Relaxed surfaces of PrGeCo (P4/nmm)

Miller indices refer to the conventional cell with roughly a = 4.2 Å, c = 7.0 Å. A slab's termination, or an adsorbate's site, needn't be the most stable one. Unless it was free, the lattice is the bulk crystal's, which may come from another functional.

A (001) slab (16 Co, 16 Ge and 16 Pr atoms), relaxed in r2SCAN:
48
Lattice="6.0836 0 0 0 12.1276 0 0 0 26.3377" pbc="T T F"
Pr 1.521 0 7.814
Pr 1.521 6.064 7.814
Pr 4.563 3.032 7.857
Pr 4.563 9.096 7.857
Ge 4.563 0 8.567
Ge 1.521 3.032 8.592
Ge 4.563 6.064 8.567
Ge 1.521 9.096 8.592
Co 0.001 1.473 9.824
Co 3.041 1.473 9.824
Co 0.001 4.591 9.824
Co 3.041 4.591 9.824
Co 0.001 7.536 9.824
Co 3.041 7.536 9.824
Co 0.001 10.655 9.824
Co 3.041 10.655 9.824
Ge 1.521 0 11.088
Ge 4.563 3.032 11.078
Ge 1.521 6.064 11.088
Ge 4.563 9.096 11.078
Pr 4.563 0 11.887
Pr 1.521 3.032 11.873
Pr 4.563 6.064 11.887
Pr 1.521 9.096 11.873
Pr 1.521 0 14.451
Pr 4.563 3.032 14.465
Pr 1.521 6.064 14.451
Pr 4.563 9.096 14.465
Ge 4.563 0 15.249
Ge 4.563 6.064 15.249
Ge 1.521 3.032 15.259
Ge 1.521 9.096 15.259
Co 3.043 1.473 16.514
Co 6.082 1.473 16.514
Co 3.043 4.591 16.514
Co 6.082 4.591 16.514
Co 3.043 7.536 16.514
Co 6.082 7.536 16.514
Co 3.043 10.655 16.514
Co 6.082 10.655 16.514
Ge 4.563 3.032 17.746
Ge 4.563 9.096 17.746
Ge 1.521 0 17.77
Ge 1.521 6.064 17.77
Pr 4.563 0 18.524
Pr 1.521 3.032 18.48
Pr 4.563 6.064 18.524
Pr 1.521 9.096 18.48

A (102) slab (32 Co, 32 Ge and 32 Pr atoms), relaxed in r2SCAN:
96
Lattice="13.8415 0 0 3.2156 13.4986 0 0 0 26.7639" pbc="T T F"
Ge 2.715 0.794 7.955
Ge 13.895 4.185 7.965
Ge 11.243 7.543 7.955
Ge 8.582 10.934 7.965
Pr 5.764 0.501 8.541
Pr 3.096 3.838 8.508
Pr 14.293 7.25 8.541
Pr 11.625 10.587 8.508
Co 1.079 2.267 8.951
Co 12.198 5.552 8.963
Co 9.608 9.016 8.951
Co 6.885 12.302 8.963
Pr 12.381 2.867 10.144
Pr 7.068 9.616 10.144
Co 3.42 1.349 10.196
Co 14.615 4.733 10.234
Pr 9.631 6.377 10.159
Co 11.948 8.098 10.196
Co 9.302 11.483 10.234
Pr 4.318 13.126 10.159
Ge 5.327 2.881 10.515
Ge 2.677 6.265 10.47
Ge 13.856 9.63 10.515
Ge 11.206 13.014 10.47
Pr 8.385 2.558 11.091
Pr 5.695 5.914 11.117
Pr 3.072 9.307 11.091
Pr 14.223 12.663 11.117
Ge 1.533 2.595 11.226
Ge 12.723 5.991 11.215
Ge 10.061 9.344 11.226
Ge 7.41 12.741 11.215
Co 3.391 4.135 11.449
Co 11.92 10.884 11.449
Co 6.138 0.748 11.473
Co 14.666 7.497 11.473
Co 8.698 0.13 12.727
Co 3.385 6.88 12.727
Co 6.127 3.478 12.774
Co 14.655 10.227 12.774
Ge 10.648 1.612 13.014
Ge 8.012 5.002 12.992
Ge 5.335 8.361 13.014
Ge 16.54 11.751 12.992
Pr 3.79 1.686 13.19
Pr 14.989 5.052 13.183
Pr 12.319 8.435 13.19
Pr 9.676 11.801 13.183
Pr 13.673 1.274 13.581
Pr 11.03 4.64 13.574
Pr 8.36 8.023 13.581
Pr 5.717 11.39 13.574
Ge 4.173 4.714 13.75
Ge 12.702 11.463 13.75
Ge 6.809 1.324 13.772
Ge 15.338 8.073 13.772
Co 8.694 2.848 13.99
Co 6.123 6.196 14.037
Co 3.381 9.598 13.99
Co 14.651 12.945 14.037
Co 11.429 2.191 15.315
Co 8.683 5.578 15.29
Co 6.116 8.94 15.315
Co 3.37 12.328 15.29
Ge 2.097 0.335 15.549
Ge 13.288 3.731 15.538
Ge 10.626 7.084 15.549
Ge 7.975 10.48 15.538
Pr 9.126 0.412 15.647
Pr 3.813 7.161 15.647
Pr 6.436 3.768 15.673
Pr 14.965 10.517 15.673
Ge 9.493 3.445 16.249
Ge 4.18 10.194 16.249
Ge 12.143 0.061 16.294
Ge 6.83 6.81 16.294
Co 14.047 1.593 16.53
Co 8.735 8.342 16.53
Pr 2.44 3.459 16.62
Co 11.401 4.977 16.568
Pr 13.718 6.698 16.605
Pr 10.969 10.209 16.62
Co 6.088 11.726 16.568
Pr 8.405 13.448 16.605
Co 2.622 0.774 17.801
Co 13.741 4.059 17.813
Co 11.151 7.523 17.801
Co 8.428 10.808 17.813
Pr 9.056 5.825 18.222
Pr 3.743 12.575 18.222
Pr 11.725 2.488 18.256
Pr 6.412 9.237 18.256
Ge 0.925 2.141 18.799
Ge 12.106 5.532 18.809
Ge 9.454 8.89 18.799
Ge 6.793 12.282 18.809

A (112) slab (24 Co, 24 Ge and 24 Pr atoms), relaxed in r2SCAN with the first 24 atoms held:
72
Lattice="9.0288 0 0 0 12.1276 0 0 0 27.3611" pbc="T T F"
Ge 4.833 0 12.275
Pr 0.353 3.032 12.307
Ge 4.833 6.064 12.275
Pr 0.353 9.096 12.307
Co 2.88 1.474 12.553
Co 2.88 4.59 12.553
Co 2.88 7.538 12.553
Co 2.88 10.653 12.553
Ge 0.927 0 12.831
Pr 5.407 3.032 12.799
Ge 0.927 6.064 12.831
Pr 5.407 9.096 12.799
Pr 7.317 0 14.541
Ge 2.775 3.032 14.515
Pr 7.317 6.064 14.541
Ge 2.775 9.096 14.515
Co 0.83 1.474 14.801
Co 0.83 4.59 14.801
Co 0.83 7.538 14.801
Co 0.83 10.653 14.801
Pr 3.372 0 15.06
Ge 7.915 3.032 15.086
Pr 3.372 6.064 15.06
Ge 7.915 9.096 15.086
Pr 4.682 3.032 7.847
Pr 4.682 9.096 7.847
Ge 8.896 0 7.926
Ge 8.896 6.064 7.926
Co 6.994 1.334 8.296
Pr 0.37 3.032 8.278
Co 6.994 4.729 8.296
Co 6.994 7.398 8.296
Pr 0.37 9.096 8.278
Co 6.994 10.793 8.296
Ge 5.012 0 8.393
Ge 5.012 6.064 8.393
Pr 2.377 0 9.978
Pr 2.377 6.064 9.978
Ge 6.884 3.032 10.059
Ge 6.884 9.096 10.059
Co 4.916 1.485 10.321
Co 4.916 4.579 10.321
Co 4.916 7.549 10.321
Co 4.916 10.643 10.321
Ge 2.959 3.032 10.535
Ge 2.959 9.096 10.535
Pr 7.482 0 10.759
Pr 7.482 6.064 10.759
Pr 5.253 3.032 16.605
Pr 5.253 9.096 16.605
Ge 0.751 0 16.815
Ge 0.751 6.064 16.815
Co 7.824 1.462 17.03
Co 7.824 4.602 17.03
Co 7.824 7.526 17.03
Co 7.824 10.666 17.03
Ge 5.84 0 17.284
Ge 5.84 6.064 17.284
Pr 1.334 3.032 17.354
Pr 1.334 9.096 17.354
Ge 7.68 3.032 18.882
Ge 7.68 9.096 18.882
Co 5.735 1.674 19.037
Co 5.735 4.39 19.037
Co 5.735 7.737 19.037
Co 5.735 10.454 19.037
Pr 3.361 0 19.127
Pr 3.361 6.064 19.127
Ge 3.849 3.032 19.442
Ge 3.849 9.096 19.442
Pr 8.08 0 19.502
Pr 8.08 6.064 19.502
